Relaxed structures from a DFT study of these cases:
- Al vacancy in Os2Al3 (I4/mmm)
- interstitial Os in Os2Al3 (I4/mmm)
- Os on Al's site in Os2Al3 (I4/mmm)
- interstitial Al in Os2Al3 (I4/mmm)
- Os vacancy in Os2Al3 (I4/mmm)
- Al on Os's site in Os2Al3 (I4/mmm)

They can include metastable forms and reference structures, such as a clean host or a free molecule. Learned potentials proposed many of the starting structures, and made any amorphous part.

A periodic cell (Al148Os97), relaxed in r2SCAN:
245
Lattice="0 0 -14.1799 10.8683 -10.8683 7.09 -10.8683 -10.8683 -7.09" pbc="T T T"
Os -9.298 -9.298 -19.734
Al -7.755 -13.972 -18.487
Al -7.755 -10.87 -18.487
Al -7.751 -7.751 -18.482
Al -6.205 -15.529 -16.954
Al -9.313 -12.421 -16.965
Al -6.205 -12.421 -16.954
Al -9.311 -9.311 -16.963
Al -6.205 -9.313 -16.954
Al -6.213 -6.213 -16.951
Os -4.655 -13.974 -15.693
Os -7.761 -10.868 -15.697
Os -4.655 -10.868 -15.693
Os -7.761 -7.761 -15.69
Os -4.652 -7.758 -15.693
Os -4.658 -4.658 -15.698
Al -6.206 -15.525 -14.182
Al -3.11 -15.526 -14.178
Al -9.312 -12.421 -14.193
Al -6.207 -12.421 -14.183
Al -3.106 -12.421 -14.18
Al -9.313 -9.313 -14.19
Al -6.206 -9.317 -14.182
Al -3.11 -9.316 -14.178
Al -6.21 -6.21 -14.179
Al -3.116 -6.21 -14.174
Al -3.201 -3.201 -14.129
Os -1.553 -1.553 -12.802
Os -1.553 -17.08 -12.674
Os 1.557 -17.078 -12.663
Os -4.66 -13.972 -12.665
Os -1.553 -13.974 -12.669
Os 1.554 -13.972 -12.665
Os -10.862 -10.862 -12.68
Os -7.763 -10.869 -12.672
Os -4.66 -10.869 -12.665
Os -1.553 -10.868 -12.669
Os 1.554 -10.869 -12.665
Os -7.76 -7.76 -12.674
Os -4.662 -7.764 -12.663
Os -1.553 -7.762 -12.674
Os 1.557 -7.764 -12.663
Os -1.553 -4.66 -12.676
Os 1.554 -1.553 -12.676
Os -4.675 -4.675 -12.644
Os 1.57 -4.675 -12.644
Al -3.104 -18.623 -11.397
Al -0.002 -18.623 -11.397
Al -3.105 -15.526 -11.404
Al 0 -15.526 -11.404
Al 3.109 -15.524 -11.403
Al -6.213 -12.421 -11.405
Al -3.105 -12.421 -11.404
Al 0 -12.421 -11.404
Al 3.107 -12.421 -11.405
Al -9.297 -9.297 -11.421
Al -6.214 -9.318 -11.403
Al -3.105 -9.316 -11.404
Al 0 -9.316 -11.404
Al 3.109 -9.318 -11.403
Al -6.222 -6.222 -11.392
Al -3.104 -6.219 -11.397
Al -0.002 -6.219 -11.397
Al 3.117 -6.222 -11.392
Al -3.1 -3.1 -11.411
Al -0.005 -3.1 -11.411
Al -0.005 -0.005 -11.411
Al -1.553 -20.182 -9.875
Al -4.66 -17.074 -9.864
Al -1.553 -17.073 -9.864
Al 1.555 -17.074 -9.864
Al -4.661 -13.972 -9.866
Al -1.553 -13.972 -9.867
Al 1.556 -13.972 -9.866
Al 4.665 -13.965 -9.868
Al -7.77 -10.877 -9.868
Al -4.661 -10.87 -9.866
Al -1.553 -10.87 -9.867
Al 1.556 -10.87 -9.866
Al 4.665 -10.877 -9.868
Al -10.832 -10.832 -9.919
Al -7.76 -7.76 -9.862
Al -4.66 -7.768 -9.864
Al -1.553 -7.769 -9.864
Al 1.555 -7.768 -9.864
Al 4.655 -7.76 -9.862
Al -4.663 -4.663 -9.873
Al -1.553 -4.66 -9.875
Al 1.558 -4.663 -9.873
Al -1.553 -1.553 -9.846
Os 0 -18.63 -8.607
Os -3.106 -15.523 -8.603
Os 0.001 -15.523 -8.603
Os 3.11 -15.521 -8.603
Os -6.221 -12.421 -8.596
Os -3.107 -12.421 -8.603
Os 0.002 -12.421 -8.603
Os 3.116 -12.421 -8.596
Os 6.278 -12.421 -8.604
Os -9.316 -9.316 -8.608
Os -6.215 -9.321 -8.603
Os -3.106 -9.319 -8.603
Os 0.001 -9.319 -8.603
Os 3.11 -9.321 -8.603
Os 6.21 -9.316 -8.608
Os -6.213 -6.213 -8.6
Os -3.105 -6.212 -8.607
Os 0 -6.212 -8.607
Os 3.108 -6.213 -8.6
Os 6.216 -6.215 -8.603
Os -3.106 -3.106 -8.614
Os 0.001 -3.106 -8.614
Os 3.107 -3.105 -8.607
Os 0.001 0.001 -8.614
Al -1.553 -20.18 -7.103
Al -4.657 -17.074 -7.092
Al -1.553 -17.075 -7.093
Al 1.551 -17.074 -7.092
Al -4.657 -13.978 -7.088
Al -1.553 -13.974 -7.09
Al 1.552 -13.978 -7.088
Al 4.658 -13.984 -7.084
Al -7.764 -10.858 -7.084
Al -4.657 -10.864 -7.088
Al -1.553 -10.867 -7.09
Al 1.552 -10.864 -7.088
Al 4.658 -10.858 -7.084
Al -7.763 -7.763 -7.089
Al -4.657 -7.768 -7.092
Al -1.553 -7.767 -7.093
Al 1.551 -7.768 -7.092
Al 4.658 -7.763 -7.089
Al 7.753 -7.764 -7.084
Al -4.661 -4.661 -7.1
Al -1.553 -4.662 -7.103
Al 1.556 -4.661 -7.1
Al -1.553 -1.553 -7.114
Al -10.772 -10.772 -7.039
Al 7.667 -10.772 -7.039
Os -0.001 -18.631 -5.582
Os -3.104 -15.528 -5.575
Os -0.001 -15.528 -5.575
Os 3.104 -15.53 -5.573
Os -6.212 -12.421 -5.584
Os -3.106 -12.421 -5.579
Os 0 -12.421 -5.579
Os 3.107 -12.421 -5.584
Os 6.209 -12.421 -5.586
Os -6.209 -9.312 -5.573
Os -3.104 -9.314 -5.575
Os -0.001 -9.314 -5.575
Os 3.104 -9.312 -5.573
Os 6.193 -9.298 -5.554
Os 9.316 -9.314 -5.586
Os -6.214 -6.214 -5.584
Os -3.104 -6.211 -5.582
Os -0.001 -6.211 -5.582
Os 3.109 -6.214 -5.584
Os 6.206 -6.209 -5.573
Os -3.111 -3.111 -5.59
Os 0.006 -3.111 -5.59
Os 3.106 -3.104 -5.582
Al -1.553 -1.553 -4.417
Al -1.553 -17.081 -4.315
Al 1.55 -17.083 -4.313
Al -4.658 -13.974 -4.314
Al -1.553 -13.973 -4.314
Al 1.552 -13.974 -4.314
Al 4.65 -13.972 -4.307
Al -4.658 -10.868 -4.314
Al -1.553 -10.869 -4.314
Al 1.552 -10.868 -4.314
Al 4.65 -10.87 -4.307
Al 7.768 -10.873 -4.321
Al -4.656 -7.759 -4.313
Al -1.553 -7.761 -4.315
Al 1.55 -7.759 -4.313
Al 4.646 -7.751 -4.302
Al -4.677 -4.677 -4.331
Al -1.553 -4.657 -4.331
Al 1.572 -4.677 -4.331
Al 4.654 -4.656 -4.313
Al 1.552 -1.553 -4.331
Al -0.008 -18.638 -2.778
Al -3.103 -15.529 -2.776
Al -0.002 -15.529 -2.776
Al 3.1 -15.529 -2.774
Al -3.104 -12.421 -2.777
Al -0.002 -12.421 -2.777
Al 3.1 -12.421 -2.774
Al 6.208 -12.421 -2.785
Al -3.103 -9.313 -2.776
Al -0.002 -9.313 -2.776
Al 3.1 -9.313 -2.774
Al 6.205 -9.311 -2.783
Al -3.097 -6.204 -2.778
Al -0.008 -6.204 -2.778
Al 3.108 -6.213 -2.772
Al -3.142 -3.142 -2.829
Al 0.037 -3.142 -2.829
Al 3.098 -3.097 -2.778
Os -1.553 -17.089 -1.506
Os 1.547 -17.083 -1.513
Os -1.553 -13.975 -1.513
Os 1.55 -13.974 -1.513
Os 4.656 -13.973 -1.517
Os -1.553 -10.866 -1.513
Os 1.55 -10.868 -1.513
Os 4.656 -10.868 -1.517
Os 7.763 -10.868 -1.525
Os -1.553 -7.753 -1.506
Os 1.547 -7.758 -1.513
Os 4.655 -7.761 -1.51
Os 7.763 -7.761 -1.517
Os 1.553 -4.658 -1.518
Os 4.653 -4.652 -1.513
Os -1.553 -4.591 -1.514
Os 1.485 -1.553 -1.514
Al -1.553 -1.553 -1.36
Al 0.01 -18.632 0.005
Al 0.005 -15.526 0.002
Al 3.101 -15.525 -0.002
Al 0.001 -12.421 0
Al 3.101 -12.421 -0.003
Al 6.206 -12.421 -0.013
Al 0.005 -9.316 0.002
Al 3.101 -9.317 -0.002
Al 6.207 -9.313 -0.01
Al 0.01 -6.21 0.005
Al 3.105 -6.21 0.001
Al 3.105 -3.116 0.005
Al 0.096 -3.201 0.051
Os 4.657 -13.972 1.508
Os 4.657 -10.869 1.508
Os 7.757 -10.862 1.5
Os 4.655 -7.76 1.506
Os 7.764 -7.763 1.508
Os 4.659 -4.662 1.517
Al 6.211 -12.421 2.759
Al 6.191 -9.297 2.759
Al 9.316 -9.316 2.759
Al 6.213 -6.214 2.777
Al 7.726 -10.832 4.261
Al 7.772 -7.77 4.312
Os 9.316 -9.383 5.576

A periodic cell (Al146Os99, net moment 1.9 μB), relaxed in r2SCAN:
245
Lattice="0 0 -14.1799 10.8683 -10.8683 7.09 -10.8683 -10.8683 -7.09" pbc="T T T"
Os -9.321 -9.321 -19.753
Al -7.758 -10.868 -18.479
Al -7.75 -7.75 -18.48
Al -6.207 -12.423 -16.951
Al -9.307 -9.307 -16.951
Al -6.207 -9.314 -16.951
Al -6.206 -6.206 -16.951
Os -4.655 -13.975 -15.691
Os -7.762 -10.868 -15.693
Os -4.655 -10.868 -15.691
Os -7.758 -7.758 -15.689
Os -4.655 -7.762 -15.691
Os -4.658 -4.658 -15.689
Al -3.099 -15.528 -14.18
Al -6.208 -12.421 -14.18
Al -3.103 -12.423 -14.18
Al -9.315 -9.315 -14.18
Al -6.208 -9.316 -14.18
Al -3.103 -9.313 -14.18
Al -6.209 -6.209 -14.18
Al -3.099 -6.209 -14.18
Al -3.101 -3.101 -14.18
Os -1.555 -17.088 -12.661
Os 1.555 -17.088 -12.661
Os -4.655 -13.975 -12.668
Os -1.553 -13.979 -12.666
Os 1.553 -13.979 -12.666
Os -7.762 -10.868 -12.667
Os -4.655 -10.868 -12.669
Os -1.551 -10.868 -12.67
Os 1.551 -10.868 -12.67
Os -7.758 -7.758 -12.671
Os -4.655 -7.762 -12.668
Os -1.553 -7.758 -12.666
Os 1.553 -7.758 -12.666
Os -4.658 -4.658 -12.671
Os -1.555 -4.649 -12.661
Os 1.555 -4.649 -12.661
Os -1.547 -1.547 -12.663
Os 1.547 -1.547 -12.663
Al 0 -18.627 -11.389
Al -3.106 -15.528 -11.403
Al 0 -15.529 -11.403
Al 3.106 -15.528 -11.403
Al -6.207 -12.423 -11.409
Al -3.104 -12.42 -11.403
Al 0 -12.421 -11.404
Al 3.104 -12.42 -11.403
Al -9.307 -9.307 -11.409
Al -6.207 -9.314 -11.409
Al -3.104 -9.316 -11.403
Al 0 -9.316 -11.404
Al 3.104 -9.316 -11.403
Al -6.206 -6.206 -11.409
Al -3.106 -6.209 -11.403
Al 0 -6.208 -11.403
Al 3.106 -6.209 -11.403
Al -3.118 -3.118 -11.39
Al 0 -3.11 -11.389
Al 3.118 -3.118 -11.39
Al 0 0 -11.368
Al -1.554 -17.075 -9.861
Al 1.554 -17.075 -9.861
Al -4.659 -13.974 -9.867
Al -1.552 -13.973 -9.867
Al 1.552 -13.973 -9.867
Al 4.659 -13.974 -9.867
Al -7.758 -10.868 -9.881
Al -4.66 -10.868 -9.867
Al -1.552 -10.868 -9.865
Al 1.552 -10.868 -9.865
Al 4.66 -10.868 -9.867
Al -7.75 -7.75 -9.88
Al -4.659 -7.762 -9.867
Al -1.552 -7.764 -9.867
Al 1.552 -7.764 -9.867
Al 4.659 -7.762 -9.867
Al -4.663 -4.663 -9.861
Al -1.554 -4.662 -9.861
Al 1.554 -4.662 -9.861
Al 4.663 -4.663 -9.861
Al -1.562 -1.562 -9.861
Al 1.562 -1.562 -9.861
Os 0 -18.63 -8.603
Os -3.106 -15.523 -8.601
Os 0 -15.524 -8.601
Os 3.106 -15.523 -8.601
Os -6.219 -12.423 -8.609
Os -3.11 -12.421 -8.604
Os 0 -12.42 -8.6
Os 3.11 -12.421 -8.604
Os 6.219 -12.423 -8.609
Os -9.321 -9.321 -8.607
Os -6.219 -9.313 -8.609
Os -3.11 -9.316 -8.604
Os 0 -9.317 -8.6
Os 3.11 -9.316 -8.604
Os 6.219 -9.313 -8.609
Os -6.211 -6.211 -8.599
Os -3.106 -6.214 -8.601
Os 0 -6.213 -8.601
Os 3.106 -6.214 -8.601
Os 6.211 -6.211 -8.599
Os -3.11 -3.11 -8.599
Os 0 -3.106 -8.603
Os 3.11 -3.11 -8.599
Os 0 0 -8.608
Al -1.552 -17.076 -7.09
Al 1.552 -17.076 -7.09
Al -4.659 -13.967 -7.09
Al -1.555 -13.972 -7.09
Al 1.555 -13.972 -7.09
Al 4.659 -13.967 -7.09
Al -7.755 -10.868 -7.09
Al -4.661 -10.868 -7.09
Al -1.558 -10.868 -7.09
Al 1.558 -10.868 -7.09
Al 4.661 -10.868 -7.09
Al 7.755 -10.868 -7.09
Al -7.768 -7.768 -7.09
Al -4.659 -7.769 -7.09
Al -1.555 -7.765 -7.09
Al 1.555 -7.765 -7.09
Al 4.659 -7.769 -7.09
Al 7.768 -7.768 -7.09
Al -4.659 -4.659 -7.09
Al -1.552 -4.66 -7.09
Al 1.552 -4.66 -7.09
Al 4.659 -4.659 -7.09
Al -1.553 -1.553 -7.09
Al 1.553 -1.553 -7.09
Os 0 -18.63 -5.577
Os -3.106 -15.523 -5.578
Os 0 -15.524 -5.579
Os 3.106 -15.523 -5.578
Os -6.219 -12.423 -5.571
Os -3.11 -12.421 -5.576
Os 0 -12.42 -5.58
Os 3.11 -12.421 -5.576
Os 6.219 -12.423 -5.571
Os -6.219 -9.313 -5.571
Os -3.11 -9.316 -5.576
Os 0 -9.317 -5.58
Os 3.11 -9.316 -5.576
Os 6.219 -9.313 -5.571
Os 9.321 -9.321 -5.573
Os -6.211 -6.211 -5.581
Os -3.106 -6.214 -5.578
Os 0 -6.213 -5.579
Os 3.106 -6.214 -5.578
Os 6.211 -6.211 -5.581
Os -3.11 -3.11 -5.581
Os 0 -3.106 -5.577
Os 3.11 -3.11 -5.581
Os 0 0 -5.572
Al -1.554 -17.075 -4.319
Al 1.554 -17.075 -4.319
Al -4.659 -13.974 -4.313
Al -1.552 -13.973 -4.313
Al 1.552 -13.973 -4.313
Al 4.659 -13.974 -4.313
Al -4.66 -10.868 -4.313
Al -1.552 -10.868 -4.315
Al 1.552 -10.868 -4.315
Al 4.66 -10.868 -4.313
Al 7.758 -10.868 -4.299
Al -4.659 -7.762 -4.313
Al -1.552 -7.764 -4.313
Al 1.552 -7.764 -4.313
Al 4.659 -7.762 -4.313
Al 7.75 -7.75 -4.3
Al -4.663 -4.663 -4.319
Al -1.554 -4.662 -4.319
Al 1.554 -4.662 -4.319
Al 4.663 -4.663 -4.319
Al -1.562 -1.562 -4.319
Al 1.562 -1.562 -4.319
Al 0 -18.627 -2.791
Al -3.106 -15.528 -2.777
Al 0 -15.529 -2.777
Al 3.106 -15.528 -2.777
Al -3.104 -12.42 -2.777
Al 0 -12.421 -2.775
Al 3.104 -12.42 -2.777
Al 6.207 -12.423 -2.771
Al -3.104 -9.316 -2.777
Al 0 -9.316 -2.775
Al 3.104 -9.316 -2.777
Al 6.207 -9.314 -2.771
Al 9.307 -9.307 -2.771
Al -3.106 -6.209 -2.777
Al 0 -6.208 -2.777
Al 3.106 -6.209 -2.777
Al 6.206 -6.206 -2.771
Al -3.118 -3.118 -2.79
Al 0 -3.11 -2.791
Al 3.118 -3.118 -2.79
Al 0 0 -2.812
Os -1.555 -17.088 -1.519
Os 1.555 -17.088 -1.519
Os -1.553 -13.979 -1.514
Os 1.553 -13.979 -1.514
Os 4.655 -13.975 -1.511
Os -1.551 -10.868 -1.51
Os 1.551 -10.868 -1.51
Os 4.655 -10.868 -1.511
Os 7.762 -10.868 -1.513
Os -1.553 -7.758 -1.514
Os 1.553 -7.758 -1.514
Os 4.655 -7.762 -1.511
Os 7.758 -7.758 -1.509
Os 4.658 -4.658 -1.509
Os -1.555 -4.649 -1.519
Os 1.555 -4.649 -1.519
Os -1.547 -1.547 -1.517
Os 1.547 -1.547 -1.517
Al 0 -18.623 0
Al 0 -15.53 0
Al 3.099 -15.528 0
Al 0 -12.427 0
Al 3.103 -12.423 0
Al 6.208 -12.421 0
Al 0 -9.31 0
Al 3.103 -9.313 0
Al 6.208 -9.316 0
Al 9.315 -9.315 0
Al 0 -6.207 0
Al 3.099 -6.209 0
Al 6.209 -6.209 0
Al 0 -3.113 0
Al 3.101 -3.101 0
Os 0 0 0
Os 4.655 -13.975 1.511
Os 4.655 -10.868 1.511
Os 7.762 -10.868 1.513
Os 4.655 -7.762 1.511
Os 7.758 -7.758 1.509
Os 4.658 -4.658 1.509
Al 6.207 -12.423 2.771
Al 6.207 -9.314 2.771
Al 9.307 -9.307 2.771
Al 6.206 -6.206 2.771
Al 7.758 -10.868 4.299
Al 7.75 -7.75 4.3
Os 9.321 -9.321 5.573

A periodic cell (Al146Os99, net moment 1.3 μB), relaxed in r2SCAN:
245
Lattice="0 0 -14.1799 10.8683 -10.8683 7.09 -10.8683 -10.8683 -7.09" pbc="T T T"
Al -10.861 -10.861 -21.257
Os -9.312 -9.312 -19.755
Al -10.867 -10.867 -18.494
Al -7.761 -10.868 -18.491
Al -7.764 -7.764 -18.492
Al -6.205 -12.421 -16.959
Al -9.314 -9.314 -16.961
Al -6.208 -9.315 -16.958
Al -6.216 -6.216 -16.954
Os -7.76 -13.973 -15.697
Os -4.657 -13.975 -15.692
Os -10.862 -10.862 -15.675
Os -7.76 -10.869 -15.697
Os -4.657 -10.867 -15.692
Os -7.762 -7.762 -15.693
Os -4.66 -7.764 -15.691
Os -4.665 -4.665 -15.685
Al 0.002 -18.628 -14.172
Al -3.105 -15.526 -14.179
Al -9.305 -12.421 -14.195
Al -6.213 -12.421 -14.182
Al -3.106 -12.421 -14.181
Al -9.302 -9.302 -14.198
Al -6.212 -9.318 -14.182
Al -3.105 -9.316 -14.179
Al -6.212 -6.212 -14.176
Al -3.108 -6.214 -14.172
Al 0.002 -6.214 -14.172
Al -3.113 -3.113 -14.167
Al 0.007 -3.113 -14.167
Os -1.553 -17.076 -12.666
Os 1.555 -17.075 -12.666
Os -4.667 -13.971 -12.667
Os -1.553 -13.972 -12.668
Os 1.561 -13.971 -12.667
Os -7.784 -10.867 -12.668
Os -4.667 -10.87 -12.667
Os -1.553 -10.87 -12.668
Os 1.561 -10.87 -12.667
Os -7.76 -7.76 -12.669
Os -4.66 -7.767 -12.666
Os -1.553 -7.766 -12.666
Os 1.555 -7.767 -12.666
Os -4.661 -4.661 -12.665
Os -1.553 -4.658 -12.666
Os 1.556 -4.661 -12.665
Os -1.553 -1.553 -12.697
Os 1.553 -1.553 -12.666
Al 0 -18.63 -11.401
Al -3.107 -15.522 -11.404
Al 0.001 -15.522 -11.404
Al 3.108 -15.525 -11.406
Al -9.296 -12.421 -11.377
Al -6.218 -12.421 -11.404
Al -3.108 -12.421 -11.405
Al 0.002 -12.421 -11.405
Al 3.113 -12.421 -11.404
Al -9.3 -9.3 -11.406
Al -6.213 -9.317 -11.406
Al -3.107 -9.32 -11.404
Al 0.001 -9.32 -11.404
Al 3.108 -9.317 -11.406
Al -6.21 -6.21 -11.402
Al -3.105 -6.212 -11.401
Al 0 -6.212 -11.401
Al 3.104 -6.21 -11.402
Al -3.106 -3.106 -11.404
Al 0.001 -3.106 -11.404
Al 3.107 -3.105 -11.401
Al -1.553 -17.073 -9.869
Al 1.553 -17.076 -9.868
Al -4.66 -13.973 -9.867
Al -1.553 -13.973 -9.867
Al 1.555 -13.973 -9.867
Al 4.653 -13.983 -9.858
Al -7.759 -10.858 -9.858
Al -4.66 -10.869 -9.867
Al -1.553 -10.869 -9.867
Al 1.555 -10.869 -9.867
Al 4.653 -10.858 -9.858
Al -7.757 -7.757 -9.864
Al -4.658 -7.765 -9.868
Al -1.553 -7.769 -9.869
Al 1.553 -7.765 -9.868
Al 4.652 -7.757 -9.864
Al -4.659 -4.659 -9.871
Al -1.553 -4.651 -9.868
Al 1.554 -4.659 -9.871
Al 4.66 -4.658 -9.868
Al -1.553 -1.553 -9.867
Al 1.546 -1.553 -9.868
Al -10.832 -10.832 -9.838
Os -3.105 -18.628 -8.607
Os -0.001 -18.628 -8.607
Os -3.106 -15.525 -8.603
Os 0.001 -15.525 -8.603
Os 3.104 -15.528 -8.601
Os -6.216 -12.421 -8.604
Os -3.107 -12.421 -8.604
Os 0.002 -12.421 -8.604
Os 3.111 -12.421 -8.604
Os 6.212 -12.421 -8.593
Os -9.309 -9.309 -8.595
Os -6.209 -9.314 -8.601
Os -3.106 -9.317 -8.603
Os 0.001 -9.317 -8.603
Os 3.104 -9.314 -8.601
Os 6.204 -9.309 -8.595
Os -6.211 -6.211 -8.604
Os -3.105 -6.213 -8.607
Os -0.001 -6.213 -8.607
Os 3.106 -6.211 -8.604
Os 6.209 -6.209 -8.601
Os -3.112 -3.112 -8.585
Os 0.007 -3.112 -8.585
Al -1.553 -1.553 -7.154
Al -1.553 -20.173 -7.105
Al -1.553 -17.081 -7.092
Al 1.55 -17.081 -7.092
Al -4.657 -13.973 -7.089
Al -1.553 -13.974 -7.091
Al 1.552 -13.973 -7.089
Al 4.654 -13.976 -7.082
Al -7.759 -10.866 -7.082
Al -4.657 -10.868 -7.089
Al -1.553 -10.867 -7.091
Al 1.552 -10.868 -7.089
Al 4.654 -10.866 -7.082
Al 7.756 -10.861 -7.077
Al -7.761 -7.761 -7.086
Al -4.655 -7.761 -7.092
Al -1.553 -7.76 -7.092
Al 1.55 -7.761 -7.092
Al 4.656 -7.761 -7.086
Al 7.761 -7.759 -7.082
Al -4.671 -4.671 -7.108
Al -1.553 -4.668 -7.105
Al 1.566 -4.671 -7.108
Al 4.656 -4.655 -7.092
Os 0.002 -18.652 -5.578
Os -3.103 -15.535 -5.577
Os -0.002 -15.535 -5.577
Os 3.102 -15.528 -5.576
Os -6.208 -12.421 -5.576
Os -3.103 -12.421 -5.578
Os -0.002 -12.421 -5.578
Os 3.103 -12.421 -5.576
Os 6.21 -12.421 -5.576
Os -6.207 -9.314 -5.576
Os -3.103 -9.307 -5.577
Os -0.002 -9.307 -5.577
Os 3.102 -9.314 -5.576
Os 6.207 -9.312 -5.575
Os 9.316 -9.316 -5.576
Os -6.213 -6.213 -5.579
Os -3.107 -6.19 -5.578
Os 0.002 -6.19 -5.578
Os 3.108 -6.213 -5.579
Os 6.208 -6.207 -5.576
Os -3.085 -3.085 -5.563
Os -0.021 -3.085 -5.563
Os 3.084 -3.107 -5.578
Os -0.021 -0.021 -5.563
Al -1.553 -20.164 -4.287
Al -1.553 -17.087 -4.314
Al 1.552 -17.081 -4.316
Al -4.654 -13.975 -4.315
Al -1.553 -13.976 -4.315
Al 1.549 -13.975 -4.315
Al 4.656 -13.974 -4.311
Al -4.654 -10.867 -4.315
Al -1.553 -10.866 -4.315
Al 1.549 -10.867 -4.315
Al 4.656 -10.868 -4.311
Al 7.762 -10.867 -4.314
Al -4.657 -7.761 -4.316
Al -1.553 -7.755 -4.314
Al 1.552 -7.761 -4.316
Al 4.659 -7.764 -4.312
Al 7.763 -7.761 -4.311
Al -4.674 -4.674 -4.316
Al -1.553 -4.677 -4.287
Al 1.569 -4.674 -4.316
Al 4.655 -4.657 -4.316
Os -1.553 -1.553 -4.216
Al 0.01 -18.627 -2.768
Al -3.105 -15.529 -2.777
Al -0.001 -15.529 -2.777
Al 3.103 -15.526 -2.778
Al -3.104 -12.421 -2.777
Al -0.001 -12.421 -2.777
Al 3.1 -12.421 -2.779
Al 6.217 -12.421 -2.778
Al -3.105 -9.313 -2.777
Al -0.001 -9.313 -2.777
Al 3.103 -9.315 -2.778
Al 6.209 -9.314 -2.781
Al 9.316 -9.322 -2.778
Al -3.115 -6.215 -2.768
Al 0.01 -6.215 -2.768
Al 3.111 -6.216 -2.774
Al 6.21 -6.208 -2.778
Al 3.11 -3.115 -2.768
Al -3.141 -3.141 -2.748
Al 0.036 -3.141 -2.748
Os -1.553 -1.553 -1.56
Os -1.553 -17.085 -1.514
Os 1.554 -17.078 -1.511
Os -1.553 -13.976 -1.514
Os 1.552 -13.975 -1.513
Os 4.655 -13.973 -1.517
Os -1.553 -10.866 -1.514
Os 1.552 -10.867 -1.513
Os 4.655 -10.869 -1.517
Os 7.756 -10.862 -1.495
Os -1.553 -7.757 -1.514
Os 1.554 -7.764 -1.511
Os 4.657 -7.762 -1.514
Os -1.553 -4.656 -1.503
Os 1.559 -4.665 -1.505
Os 4.659 -4.66 -1.511
Os 1.551 -1.553 -1.503
Al 0 -15.526 0.001
Al 3.107 -15.523 -0.002
Al 0.001 -12.421 -0.001
Al 3.108 -12.421 -0.002
Al 6.2 -12.421 -0.015
Al 0 -9.316 0.001
Al 3.107 -9.318 -0.002
Al 6.197 -9.302 -0.019
Al 3.107 -6.212 0.004
Al 6.213 -6.212 -0.002
Al 3.109 -3.108 0.008
Os 4.679 -13.975 1.512
Os 4.679 -10.867 1.512
Os 7.784 -10.889 1.527
Os 4.655 -7.76 1.511
Os 7.761 -7.784 1.512
Os 4.661 -4.66 1.514
Al 6.191 -12.421 2.803
Al 6.194 -9.3 2.773
Al 6.211 -6.213 2.774
Al 7.727 -10.832 4.342
Al 7.753 -7.759 4.322
Os 9.316 -9.317 5.587
